Relaxed crystal structures

Li3CuCr8Se16 (P-4m2), relaxed in r2SCAN:
{"group": "P-4m2", "cell": {"a": 7.404, "c": 10.493}, "sites": [["Cu", "1a", 0, 0, 0], ["Li", "1c", 0.5, 0.5, 0.5], ["Li", "2g", 0, 0.5, 0.2511], ["Cr", "4j", 0.2474, 0, 0.3736], ["Cr", "4k", 0.2511, 0.5, 0.8784], ["Se", "4j", 0.2634, 0, 0.1298], ["Se", "4k", 0.2295, 0.5, 0.6383], ["Se", "4k", 0.2698, 0.5, 0.1167], ["Se", "4j", 0.2323, 0, 0.6136]]}
